Relaxed crystal structures

MoCoB4 (Pmma), relaxed in r2SCAN:
{"group": "Pmma", "cell": {"a": 7.268, "b": 2.909, "c": 4.888}, "sites": [["Mo", "2e", 0.25, 0, 0.177], ["Co", "2f", 0.25, 0.5, 0.6642], ["B", "4i", 0.055, 0, 0.8281], ["B", "4j", 0.0375, 0.5, 0.3324]]}

MoRhB4 (Pmma), relaxed in r2SCAN:
{"group": "Pmma", "cell": {"a": 7.475, "b": 2.949, "c": 5.016}, "sites": [["Mo", "2e", 0.25, 0, 0.1734], ["Rh", "2f", 0.25, 0.5, 0.662], ["B", "4i", 0.0473, 0, 0.8342], ["B", "4j", 0.0437, 0.5, 0.3307]]}

MoOsB4 (Pnma), relaxed in r2SCAN:
{"group": "Pbnm", "cell": {"a": 5.83, "b": 5.041, "c": 7.493}, "sites": [["Mo", "4c", 0.1242, 0.0855, 0.25], ["Os", "4c", 0.6239, 0.0826, 0.25], ["B", "8d", 0.1247, 0.0849, 0.5476], ["B", "8d", 0.6266, 0.0822, 0.5461]]}

MoOsB4 (Pmmn), relaxed in r2SCAN:
{"group": "Pmmn", "origin": 2, "cell": {"a": 7.504, "b": 2.89, "c": 5.073}, "sites": [["Mo", "2a", 0.25, 0.25, 0.9124], ["Os", "2b", 0.25, 0.75, 0.4196], ["B", "4f", 0.5449, 0.25, 0.9176], ["B", "4f", 0.4516, 0.25, 0.5873]]}

MoOsB4 (Pmm2), relaxed in r2SCAN:
{"group": "Pmm2", "cell": {"a": 4.637, "b": 2.899, "c": 4.12}, "sites": [["Mo", "1a", 0, 0, 0.154], ["Os", "1d", 0.5, 0.5, 0.8924], ["B", "2e", 0.1961, 0, 0.642], ["B", "2f", 0.3058, 0.5, 0.3994]]}
